Relaxed point defects in Ca4Zr3O10 (Pbca)

Each is one defect in a periodic cell, named by the atoms that it adds and removes. Nearby atoms may have rearranged, and its site needn't be the most stable one. Unless it was free, the lattice is the bulk crystal's, which may come from another functional.

O in place of one Ca atom (Ca63O161Zr48, charge +1, atomic moments summing to 0.9 μB), relaxed in r2SCAN:
272
Lattice="0 11.5823 0 -11.2293 5.7911 0 0 0 27.8279" pbc="T T T"
Zr -0.027 5.788 0.002
Zr -8.449 8.675 0.032
Zr -2.806 8.694 0.016
Zr -8.432 14.483 0.005
O -1.137 1.726 0.421
O -6.741 7.532 0.447
O -7.333 10.411 0.428
O -7.319 4.634 0.454
O -1.702 4.609 0.467
O -1.139 7.509 0.473
O -1.684 10.411 0.476
O -6.752 13.304 0.472
O -3.427 2.653 1.988
Ca -5.697 3.201 1.974
Ca -0.095 3.19 1.96
O -10.619 5.56 1.991
O -5.033 5.564 1.978
Ca -8.348 6.081 1.993
Ca -2.755 6.087 1.977
O -9.04 8.437 1.987
O -3.422 8.441 2.003
Ca -5.681 8.993 1.966
Ca -0.069 8.987 1.976
O -10.633 11.324 2.004
O -5.034 11.353 1.988
Ca -8.37 11.89 1.959
Ca -2.754 11.88 1.972
O -9.027 14.257 2.005
O -1.102 1.767 3.554
O -7.328 4.664 3.575
O -1.719 4.661 3.569
O -6.716 7.562 3.56
O -1.095 7.561 3.57
O -7.339 10.457 3.557
O -1.714 10.455 3.564
O -6.713 13.356 3.575
Zr -2.818 2.884 3.999
Zr -5.613 5.788 4.001
Zr -0.001 5.778 4.004
Zr -8.426 8.682 4.014
Zr -2.811 8.678 4.005
Zr -5.621 11.575 3.999
Zr 0 11.575 4.002
Zr -8.429 14.468 4.013
O -4.502 4.077 4.433
O -9.542 6.976 4.446
O -3.924 6.97 4.446
O -4.501 9.869 4.438
O -3.93 12.759 4.439
O -10.109 9.869 4.463
O -9.547 12.766 4.452
O -10.114 15.664 4.452
Ca -0.042 2.567 5.802
Ca -8.384 5.463 5.802
Ca -2.775 5.456 5.804
Ca -5.64 8.358 5.805
Ca -0.039 8.354 5.799
Ca -8.389 11.256 5.803
Ca -2.776 11.254 5.802
Ca -5.651 14.149 5.8
O -2.253 3.152 5.978
O -6.175 6.058 5.98
O -0.572 6.052 5.985
O -7.848 8.951 5.98
O -2.247 8.953 5.983
O -6.18 11.844 5.982
O -0.57 11.852 5.978
O -7.856 14.745 5.989
O -5.052 3.148 7.918
O -3.361 6.045 7.924
O -8.973 6.051 7.919
O -10.663 8.94 7.918
O -5.045 8.946 7.923
O -8.975 11.829 7.923
O -3.357 11.832 7.926
O -10.671 14.728 7.915
Ca -2.839 2.559 8.067
Ca -5.577 5.455 8.066
Ca -8.443 8.357 8.068
Ca -2.829 8.354 8.07
Ca -11.193 11.253 8.065
Ca -5.576 11.252 8.067
Ca -8.452 14.142 8.069
Ca -11.19 17.037 8.061
O -1.093 1.16 9.474
O -7.307 4.058 9.471
O -1.693 4.055 9.466
O -1.097 6.95 9.476
O -6.709 6.955 9.475
O -7.305 9.844 9.485
O -1.692 9.849 9.482
O -6.719 12.745 9.469
Zr -8.409 5.781 9.88
Zr -2.798 5.779 9.885
Zr -11.221 8.677 9.872
Zr -5.598 8.675 9.885
Zr -8.414 11.569 9.887
Zr -2.796 11.572 9.888
Zr -11.222 14.465 9.881
Zr -5.614 14.463 9.881
O -4.502 4.643 10.346
O -9.521 7.543 10.345
O -10.12 10.434 10.349
O -9.516 13.333 10.346
O -3.906 13.332 10.339
O -10.112 16.227 10.332
O -3.894 7.543 10.351
O -4.496 10.437 10.358
O -0.614 2.654 11.922
Ca -2.896 3.2 11.883
O -2.195 5.537 11.923
O -7.814 5.565 11.916
Ca -11.138 6.085 11.876
Ca -5.54 6.092 11.901
O -6.185 8.457 11.922
O -0.59 8.461 11.911
Ca -8.461 8.987 11.892
Ca -2.859 9.002 11.905
O -7.812 11.348 11.919
O -2.19 11.369 11.931
Ca -11.151 11.895 11.9
Ca -5.532 11.884 11.914
O -6.197 14.243 11.921
Ca -8.475 14.782 11.902
O -9.524 7.552 13.45
O -10.102 16.232 13.446
O -4.493 4.649 13.47
O -3.891 7.547 13.479
O -10.117 10.445 13.473
O -4.477 10.456 13.498
O -9.52 13.332 13.467
O -3.895 13.348 13.48
Zr -5.606 2.907 13.912
Zr 0 2.906 13.856
Zr -8.417 5.805 13.902
Zr -2.796 5.798 13.903
Zr -5.583 8.704 13.901
Zr -8.406 11.593 13.903
Zr -2.774 11.616 13.921
Zr -11.214 14.503 13.894
O -1.099 1.216 14.447
O -7.289 4.09 14.375
O -1.637 4.103 14.425
O -6.728 6.989 14.375
O -1.125 6.997 14.351
O -7.266 9.882 14.365
O -1.659 9.892 14.386
O -6.727 12.77 14.377
Ca -0.055 5.562 15.817
Ca -8.246 8.381 15.846
Ca -2.75 2.642 15.909
O -5.012 3.144 15.921
Ca -5.665 5.499 15.878
O -3.379 6.005 15.926
O -9.026 6.063 15.907
Ca -2.715 8.398 15.881
O -4.997 8.933 15.92
O -10.539 8.963 15.903
Ca -5.647 11.304 15.877
Ca -0.068 11.265 15.934
O -9.011 11.817 15.917
O -3.362 11.863 15.941
Ca -8.34 14.191 15.881
O -10.618 14.704 15.896
O -7.308 4.039 17.486
O -6.692 6.93 17.481
O -1.081 6.913 17.472
O -7.319 9.8 17.504
O -1.682 9.852 17.485
O -6.693 12.708 17.492
O -1.65 3.983 17.593
O -1.038 1.176 17.661
Zr -11.099 8.705 17.761
Zr -8.399 5.8 17.913
Zr -5.571 8.698 17.935
Zr -8.397 11.608 17.927
Zr -11.222 14.471 17.917
Zr -5.6 2.914 17.952
Zr -2.798 5.804 17.951
Zr -2.807 11.612 17.964
O -10.085 16.179 18.298
O -4.475 4.611 18.397
O -9.535 7.508 18.4
O -3.892 7.515 18.387
O -4.474 10.415 18.386
O -9.534 13.283 18.365
O -3.901 13.327 18.397
O -10.078 10.348 18.462
Ca -8.328 9.047 19.641
Ca -11.221 5.968 19.743
Ca -0.024 6.127 19.745
Ca -8.396 14.809 19.733
Ca -2.759 3.251 19.784
Ca -5.67 6.119 19.767
Ca -2.752 9.045 19.772
Ca -5.637 11.919 19.772
O -7.9 5.549 19.908
O -2.225 5.523 19.915
O -6.175 8.433 19.902
O -0.538 8.473 19.89
O -7.847 11.324 19.901
O -2.233 11.361 19.929
O -6.188 14.224 19.906
O -0.334 2.576 20.323
O -10.929 8.809 21.457
O -9.631 8.38 21.557
O -3.401 2.647 21.824
O -5.063 5.524 21.839
O -3.341 8.423 21.844
O -5.041 11.298 21.844
O -10.713 17.005 21.844
O -10.69 11.71 21.866
O -8.922 14.309 21.855
Ca -5.614 3.211 22.043
Ca -2.857 6.136 22.014
Ca -5.567 8.989 22.022
Ca -2.853 11.927 22.041
Ca -8.448 11.985 21.996
Ca -8.508 5.92 22.067
Ca -11.169 14.657 22.062
O -6.951 7.443 23.116
O -7.354 10.304 23.21
O -7.314 4.58 23.443
O -1.749 10.42 23.429
O -6.782 13.246 23.361
O -1.222 1.652 23.476
O -1.834 4.743 23.531
O -1.148 7.524 23.536
Zr -2.78 2.936 23.769
Zr -0.016 5.707 23.777
Zr -5.661 5.799 23.807
Zr -2.815 8.699 23.837
Zr -5.644 11.561 23.807
Zr -0.052 11.589 23.792
Zr -8.436 8.694 23.948
Zr -8.441 14.449 23.875
O -4.571 4.049 24.237
O -9.539 6.931 24.186
O -3.996 12.739 24.243
O -4.015 6.983 24.261
O -4.578 9.801 24.273
O -9.554 12.732 24.307
O -10.131 15.614 24.276
O -10.072 9.866 24.356
Ca 0 2.589 25.845
O -2.262 3.123 25.829
Ca -8.535 5.464 25.829
Ca -2.869 5.509 25.778
O -6.277 6.091 25.81
O -7.781 8.909 25.797
Ca -2.875 11.321 25.812
O -6.268 11.783 25.82
O -0.587 11.795 25.837
Ca -11.202 14.143 25.801
Ca -5.519 14.156 25.811
O -0.584 6.007 25.859
Ca -5.481 8.388 25.921
O -2.251 8.947 25.857
Ca -8.558 11.307 25.902
O -7.797 14.703 25.857
O -9.548 6.962 27.341
O -4.53 4.062 27.363
O -3.943 6.964 27.357
O -10.121 9.835 27.38
O -4.509 9.856 27.427
O -9.547 12.741 27.434
O -3.957 12.751 27.35
O -10.124 15.63 27.364
Zr -2.835 2.903 27.817
Zr -5.632 5.789 27.804
Zr -5.639 11.589 27.817
Zr -0.003 11.572 27.822

O in place of one Ca atom (Ca63O161Zr48, charge -1, atomic moments summing to 0.9 μB), loosely relaxed in r2SCAN:
272
Lattice="0 11.5823 0 -11.2293 5.7911 0 0 0 27.8279" pbc="T T T"
Zr -2.797 2.883 0.014
Zr -5.612 5.778 0.03
Zr -8.416 8.676 0.006
Zr -11.209 11.568 0.043
Zr -5.603 11.562 0.025
Zr -8.405 14.462 0.03
Zr -11.217 17.35 0.008
O -1.111 1.699 0.466
O -7.281 4.584 0.513
O -1.675 4.605 0.479
O -6.744 7.486 0.496
O -1.115 7.5 0.459
O -7.284 10.384 0.496
O -1.683 10.389 0.456
O -6.73 13.279 0.499
O -3.398 2.639 2.02
Ca -5.669 3.182 1.99
Ca -0.06 3.178 1.977
O -10.622 5.536 2.016
O -4.997 5.54 2.029
Ca -8.349 6.081 1.99
Ca -2.734 6.087 1.978
O -9.028 8.431 2.023
O -3.399 8.445 2.001
Ca -5.68 8.968 1.987
Ca -0.069 8.974 1.974
O -10.619 11.339 2.02
O -4.996 11.322 2.021
Ca -8.34 11.871 1.989
Ca -2.729 11.869 1.972
O -9.029 14.219 2.024
O -1.084 1.761 3.581
O -7.325 4.653 3.589
O -1.712 4.657 3.581
O -6.704 7.55 3.587
O -1.089 7.55 3.574
O -7.323 10.444 3.586
O -1.71 10.445 3.575
O -6.704 13.339 3.584
Zr -2.801 2.874 4.028
Zr -5.611 5.769 4.031
Zr -0.002 5.771 4.037
Zr -8.422 8.666 4.025
Zr -2.805 8.668 4.02
Zr -5.608 11.561 4.029
Zr -8.421 14.456 4.031
Zr -11.226 17.352 4.026
O -4.489 4.068 4.476
O -9.54 6.963 4.474
O -3.924 6.967 4.464
O -10.107 9.863 4.471
O -4.49 9.858 4.47
O -9.543 12.756 4.48
O -3.925 12.758 4.475
O -10.103 15.654 4.475
Ca -0.027 2.547 5.823
Ca -8.387 5.446 5.824
Ca -2.78 5.445 5.823
Ca -5.646 8.343 5.822
Ca -0.029 8.346 5.825
Ca -8.386 11.236 5.826
Ca -2.774 11.236 5.824
Ca -5.644 14.131 5.826
O -2.229 3.15 5.999
O -6.181 6.045 6.002
O -0.577 6.049 6
O -7.851 8.939 5.999
O -2.233 8.94 5.993
O -6.181 11.832 5.999
O -0.572 11.833 5.997
O -7.847 14.73 6.002
O -5.045 3.147 7.927
O -8.991 6.035 7.926
O -3.376 6.044 7.923
O -10.657 8.938 7.919
O -5.047 8.937 7.923
O -8.992 11.839 7.923
O -3.376 11.831 7.924
O -10.664 14.729 7.929
Ca -2.837 2.55 8.085
Ca -5.585 5.446 8.089
Ca -8.451 8.338 8.086
Ca -2.838 8.343 8.084
Ca -11.2 11.237 8.087
Ca -5.583 11.236 8.089
Ca -8.453 14.136 8.089
Ca -11.201 17.028 8.087
O -1.119 1.167 9.453
O -7.307 4.062 9.463
O -1.69 4.066 9.451
O -6.732 6.955 9.462
O -1.113 6.958 9.466
O -7.306 9.856 9.455
O -1.695 9.852 9.464
O -6.729 12.75 9.46
Zr -0.001 2.875 9.887
Zr -8.425 5.771 9.895
Zr -2.808 5.772 9.888
Zr -5.617 8.666 9.89
Zr -0.002 8.67 9.896
Zr -8.422 11.564 9.888
Zr -2.809 11.564 9.892
Zr -5.615 14.459 9.893
O -4.517 4.649 10.344
O -9.517 7.547 10.34
O -3.904 7.547 10.338
O -10.131 10.441 10.337
O -4.52 10.441 10.341
O -9.521 13.337 10.347
O -3.904 13.337 10.346
O -10.136 16.232 10.351
O -0.611 2.653 11.891
Ca -2.877 3.192 11.927
O -7.817 5.537 11.909
O -2.201 5.549 11.903
Ca -11.168 6.091 11.934
Ca -5.548 6.087 11.92
O -6.229 8.439 11.9
O -0.61 8.442 11.915
Ca -8.495 8.987 11.922
Ca -2.881 8.984 11.917
O -7.817 11.344 11.903
O -2.206 11.333 11.906
Ca -11.159 11.881 11.91
Ca -5.547 11.881 11.919
O -6.223 14.233 11.909
Ca -8.493 14.769 11.926
O -4.499 4.615 13.442
O -9.544 7.508 13.436
O -3.936 7.511 13.426
O -10.113 10.417 13.426
O -4.501 10.408 13.435
O -3.931 13.304 13.443
O -9.546 13.31 13.451
O -10.12 16.201 13.457
Zr -0.002 2.898 13.889
Zr -8.424 5.786 13.897
Zr -2.813 5.792 13.89
Zr -5.621 8.682 13.893
Zr -0.008 8.677 13.908
Zr -8.424 11.577 13.898
Zr -2.815 11.576 13.899
Zr -5.616 14.471 13.903
O -1.115 1.152 14.313
O -1.706 4.05 14.335
O -7.322 9.836 14.333
O -6.729 12.736 14.348
O -7.309 4.05 14.354
O -6.734 6.945 14.35
O -1.124 6.949 14.364
O -1.699 9.844 14.362
O -10.624 8.929 15.843
Ca -2.737 2.595 15.886
O -5.018 3.122 15.897
Ca -5.709 5.477 15.896
Ca -0.07 5.482 15.891
O -9.023 6.01 15.891
O -3.439 6.036 15.87
Ca -8.366 8.379 15.887
Ca -2.748 8.392 15.911
O -5.015 8.934 15.868
Ca -5.68 11.283 15.892
Ca -0.073 11.283 15.858
O -9.023 11.831 15.884
O -3.414 11.829 15.888
Ca -8.36 14.178 15.889
O -10.635 14.722 15.904
O -1.119 1.14 17.383
O -1.707 4.073 17.444
O -7.326 9.838 17.433
O -7.341 4.018 17.473
O -6.724 6.933 17.462
O -1.11 6.926 17.472
O -1.713 9.835 17.475
O -6.706 12.723 17.464
Zr -5.613 2.907 17.928
Zr -0.013 2.888 17.901
Zr -8.433 5.8 17.921
Zr -2.858 5.8 17.876
Zr -5.623 8.71 17.893
Zr -0.005 8.726 17.93
Zr -8.424 11.6 17.907
Zr -2.797 11.609 17.917
O -4.557 4.658 18.298
O -9.526 7.519 18.305
O -3.911 7.554 18.277
O -10.109 10.415 18.287
O -4.505 10.434 18.294
O -9.545 13.31 18.336
O -3.904 13.333 18.368
O -10.13 16.213 18.398
Ca -0.139 6.075 19.563
Ca -5.645 6.152 19.731
Ca -8.422 9.024 19.72
Ca -5.618 11.908 19.703
Ca -8.4 14.816 19.733
Ca -0.031 0.392 19.818
O -0.578 2.618 19.765
Ca -2.712 3.243 19.799
Ca -2.803 9.008 19.75
O -7.846 5.538 19.883
O -2.36 5.588 19.876
O -0.585 8.397 19.885
O -6.142 8.46 19.855
O -7.843 11.322 19.876
O -2.27 11.335 19.904
O -6.186 14.208 19.902
O -0.025 4.887 21.686
O -10.487 11.8 21.733
O -8.581 8.429 21.831
O -3.452 8.415 21.846
O -10.6 17.041 21.841
O -3.415 2.66 21.863
O -5.138 5.573 21.862
O -5.155 11.352 21.854
O -8.918 14.213 21.86
Ca -5.61 3.245 22.035
Ca -8.418 6.117 22.004
Ca -2.897 6.115 22.028
Ca -5.695 9.004 22.019
Ca -2.882 11.915 22.025
Ca -8.16 11.998 21.995
Ca -11.164 14.754 21.999
O -1.131 7.454 23.31
O -1.674 10.361 23.311
O -6.727 13.318 23.439
O -1.225 1.619 23.46
O -7.349 4.646 23.459
O -7.334 10.471 23.508
O -1.868 4.765 23.63
O -6.67 7.571 23.605
Zr -0.009 0.023 23.763
Zr -2.761 2.916 23.796
Zr -8.472 8.715 23.791
Zr -2.796 8.676 23.791
Zr -0.052 5.716 23.937
Zr -5.629 5.798 23.869
Zr -5.592 11.588 23.883
Zr -8.446 14.486 23.865
O -9.543 6.951 24.242
O -4.547 4.022 24.275
O -3.916 6.935 24.292
O -4.484 9.845 24.269
O -3.93 12.742 24.309
O -9.588 12.759 24.321
O -10.134 15.614 24.294
O -10.092 9.908 24.387
Ca -8.504 5.493 25.81
Ca -2.892 5.463 25.824
Ca -11.154 8.342 25.847
Ca -5.583 8.374 25.79
O -2.196 8.914 25.824
Ca -8.478 11.277 25.816
Ca -2.842 11.296 25.841
O -0.558 11.767 25.843
Ca -5.528 14.179 25.841
O -2.205 3.095 25.866
O -6.216 5.982 25.892
O -0.601 6.04 25.852
O -7.843 8.919 25.877
O -6.21 11.827 25.88
Ca -11.147 14.188 25.858
O -7.817 14.705 25.873
O -4.499 4.028 27.417
O -9.527 6.926 27.39
O -3.908 6.92 27.409
O -10.143 9.811 27.432
O -4.507 9.818 27.377
O -9.518 12.71 27.417
O -3.901 12.71 27.421
O -10.107 15.606 27.423
Zr -2.815 8.669 27.815

O in place of one Ca atom (Ca63O161Zr48, charge -3, atomic moments summing to 0.9 μB), loosely relaxed in r2SCAN:
272
Lattice="0 11.5823 0 -11.2293 5.7911 0 0 0 27.8279" pbc="T T T"
Zr -5.617 5.788 0.023
Zr -0.01 5.81 0.008
Zr -2.85 8.698 0.012
Zr -8.425 14.485 0.004
O -1.144 1.689 0.467
O -7.275 4.578 0.544
O -1.693 4.603 0.488
O -6.769 7.492 0.478
O -1.16 7.499 0.514
O -7.313 10.387 0.457
O -1.687 10.39 0.509
O -6.763 13.276 0.513
Ca -0.066 3.204 1.921
Ca -2.747 6.106 1.945
Ca -5.707 9.002 1.932
Ca -8.367 11.887 1.93
O -3.415 2.655 2.003
Ca -5.691 3.193 1.964
O -5.008 5.545 2.035
O -10.625 5.551 2.014
Ca -8.36 6.095 1.96
O -9.041 8.434 2.02
O -3.441 8.46 2.038
Ca -0.08 8.987 1.956
O -10.641 11.361 2.029
O -5.02 11.357 2.016
Ca -2.744 11.889 1.961
O -9.038 14.241 2.025
O -1.091 1.789 3.571
O -7.346 4.686 3.599
O -1.736 4.688 3.587
O -6.707 7.578 3.58
O -1.098 7.584 3.595
O -7.344 10.472 3.568
O -1.729 10.476 3.588
O -6.709 13.374 3.593
Zr -2.813 2.896 4.003
Zr -5.622 5.79 4.02
Zr -0.012 5.79 4.017
Zr -8.433 8.684 4.004
Zr -2.823 8.686 4.02
Zr -5.625 11.58 4.01
Zr -0.005 11.583 4.008
Zr -8.436 14.474 4.016
O -4.496 4.093 4.481
O -9.555 6.992 4.484
O -3.945 6.996 4.498
O -10.108 9.892 4.48
O -4.496 9.896 4.493
O -9.563 12.788 4.494
O -3.94 12.783 4.465
O -10.113 15.681 4.483
Ca -0.038 2.568 5.807
Ca -8.397 5.458 5.812
Ca -2.783 5.457 5.814
Ca -5.659 8.359 5.811
Ca -0.045 8.36 5.812
Ca -8.401 11.251 5.811
Ca -2.781 11.258 5.807
Ca -5.659 14.148 5.808
O -2.242 3.159 5.986
O -6.199 6.064 5.999
O -0.587 6.062 6
O -7.856 8.959 5.989
O -2.243 8.966 6.001
O -6.2 11.854 5.991
O -0.58 11.857 5.99
O -7.858 14.747 5.998
O -5.054 3.148 7.914
O -8.997 6.047 7.918
O -3.387 6.046 7.918
O -10.662 8.946 7.912
O -5.057 8.941 7.918
O -8.994 11.833 7.922
O -3.39 11.84 7.912
O -10.663 14.734 7.916
Ca -2.847 2.556 8.072
Ca -5.591 5.45 8.077
Ca -8.457 8.347 8.073
Ca -2.847 8.345 8.076
Ca -11.203 11.244 8.078
Ca -5.595 11.241 8.073
Ca -8.459 14.134 8.076
Ca -11.203 17.032 8.072
O -1.126 1.176 9.427
O -7.31 4.068 9.437
O -1.694 4.069 9.434
O -6.735 6.962 9.445
O -1.124 6.964 9.444
O -1.694 9.861 9.435
O -6.735 12.75 9.446
O -7.316 9.856 9.452
Zr -0.006 2.877 9.88
Zr -8.425 5.774 9.886
Zr -2.812 5.773 9.887
Zr -5.621 8.671 9.888
Zr -0.006 8.669 9.886
Zr -8.43 11.568 9.895
Zr -2.813 11.566 9.879
Zr -5.622 14.46 9.884
O -4.529 4.654 10.326
O -9.521 7.552 10.325
O -3.907 7.552 10.335
O -10.144 10.447 10.333
O -4.528 10.449 10.324
O -9.518 13.345 10.333
O -3.907 13.344 10.328
O -10.138 16.237 10.333
O -0.609 2.641 11.888
Ca -2.88 3.185 11.929
O -7.815 5.54 11.896
O -2.214 5.53 11.89
Ca -11.161 6.079 11.93
Ca -5.546 6.086 11.918
O -6.233 8.433 11.895
O -0.608 8.437 11.886
Ca -8.499 8.981 11.916
Ca -2.871 8.977 11.936
O -7.82 11.328 11.905
O -2.202 11.337 11.882
Ca -11.179 11.871 11.941
Ca -5.553 11.875 11.922
O -6.24 14.225 11.889
Ca -8.506 14.772 11.938
O -4.504 4.594 13.413
O -9.55 7.486 13.403
O -3.947 7.479 13.412
O -10.102 10.382 13.412
O -4.488 10.381 13.392
O -9.555 13.278 13.433
O -3.951 13.285 13.409
O -10.107 16.181 13.428
Zr -8.418 5.778 13.903
Zr -2.829 5.768 13.908
Zr -11.224 8.66 13.892
Zr -5.609 8.679 13.891
Zr -0.006 8.671 13.906
Zr -8.435 11.564 13.913
Zr -2.812 11.571 13.885
Zr -5.641 14.465 13.892
O -1.102 1.124 14.32
O -7.347 4.014 14.322
O -1.701 4.02 14.313
O -1.112 6.911 14.291
O -1.727 9.808 14.304
O -6.731 12.713 14.343
O -6.723 6.933 14.351
O -7.306 9.828 14.353
O -3.451 11.832 15.838
Ca -2.762 2.61 15.891
O -5.019 3.153 15.855
Ca -5.657 5.501 15.935
Ca -0.117 5.481 15.883
O -9.022 6.037 15.877
O -3.387 5.993 15.889
Ca -2.702 8.342 15.92
Ca -8.323 8.379 15.913
O -10.582 8.936 15.858
O -4.985 8.91 15.861
Ca -0.058 11.207 15.917
Ca -5.724 11.277 15.93
O -9.046 11.776 15.898
Ca -8.412 14.157 15.945
O -10.676 14.697 15.869
O -1.105 1.133 17.368
O -7.308 4.045 17.423
O -1.64 4.079 17.378
O -1.163 6.997 17.351
O -1.707 9.864 17.42
O -6.719 6.945 17.482
O -7.306 9.85 17.47
O -6.737 12.738 17.471
Zr -2.814 11.584 17.834
Zr -5.609 2.908 17.874
Zr -8.462 5.772 17.914
Zr -11.219 8.631 17.861
Zr -5.588 8.695 17.883
Zr -2.734 5.789 17.987
Zr -0.035 8.621 17.996
Zr -8.493 11.596 17.963
O -4.521 10.456 18.248
O -9.454 13.415 18.196
O -3.89 13.356 18.181
O -10.167 16.243 18.234
O -4.507 4.658 18.276
O -9.5 7.521 18.34
O -3.863 7.528 18.334
O -10.101 10.348 18.457
Ca -2.848 3.107 19.74
Ca -5.675 6.14 19.704
Ca -5.619 11.909 19.728
Ca -8.302 14.725 19.694
Ca -0.124 0.263 19.75
O -0.638 2.607 19.765
O -6.022 8.507 19.846
Ca -8.318 9.019 19.753
Ca -2.868 9.119 19.783
O -7.854 5.429 19.851
O -2.26 5.379 19.938
O -0.648 8.726 19.874
O -7.83 11.429 19.884
O -2.392 11.458 19.859
O -6.06 14.242 19.88
Ca -0.057 4.705 20.484
O -8.086 8.025 21.733
O -9.492 9.684 21.81
O -5.082 11.292 21.85
O -10.755 16.982 21.804
O -3.441 2.664 21.851
O -5.146 5.643 21.853
O -3.371 8.435 21.881
O -10.814 12.074 21.944
O -8.805 14.366 21.86
Ca -8.531 5.828 21.977
Ca -2.902 6.158 21.995
Ca -8.51 11.9 22.01
Ca -2.873 11.957 22.047
Ca -11.113 14.475 21.976
Ca -5.621 3.291 22.052
Ca -5.692 8.941 22.053
O -1.766 4.765 23.431
O -1.218 1.664 23.451
O -7.305 4.678 23.517
O -7.334 10.474 23.483
O -1.808 10.493 23.492
O -6.689 13.366 23.463
Zr -8.57 8.777 23.594
O -6.631 7.653 23.744
O -1.099 7.665 23.681
Zr -0.049 11.587 23.731
Zr -2.745 2.963 23.765
Zr -5.619 11.606 23.824
Zr -0.028 5.797 23.855
Zr -5.631 5.879 23.873
Zr -2.836 8.726 23.863
Zr -8.408 14.483 23.89
O -9.585 7 24.126
O -4.497 4.089 24.261
O -3.886 6.945 24.299
O -4.537 9.876 24.337
O -9.521 12.798 24.342
O -3.95 12.794 24.272
O -10.083 15.681 24.295
O -10.106 9.984 24.45
Ca -8.504 5.573 25.727
O -2.194 3.147 25.835
Ca -2.886 5.497 25.829
Ca -11.127 8.373 25.794
Ca -0.002 8.428 25.778
Ca -5.716 8.451 25.797
O -7.985 8.909 25.833
Ca -8.498 11.253 25.804
Ca -2.839 11.349 25.761
O -0.545 11.792 25.839
Ca -5.504 14.2 25.783
O -6.207 6.003 25.905
O -0.621 6.079 25.888
O -2.262 9.001 25.903
O -6.222 11.83 25.861
O -7.785 14.764 25.889
O -4.515 4.026 27.408
O -9.528 6.903 27.397
O -3.913 12.721 27.389
O -10.156 15.579 27.434
O -3.882 6.894 27.47
O -10.21 9.783 27.499
O -4.585 9.792 27.474
O -9.499 12.69 27.453
Zr -2.803 2.898 27.816
Zr -8.455 8.682 27.804
Zr -5.624 11.59 27.822
Zr -0.006 11.558 27.818
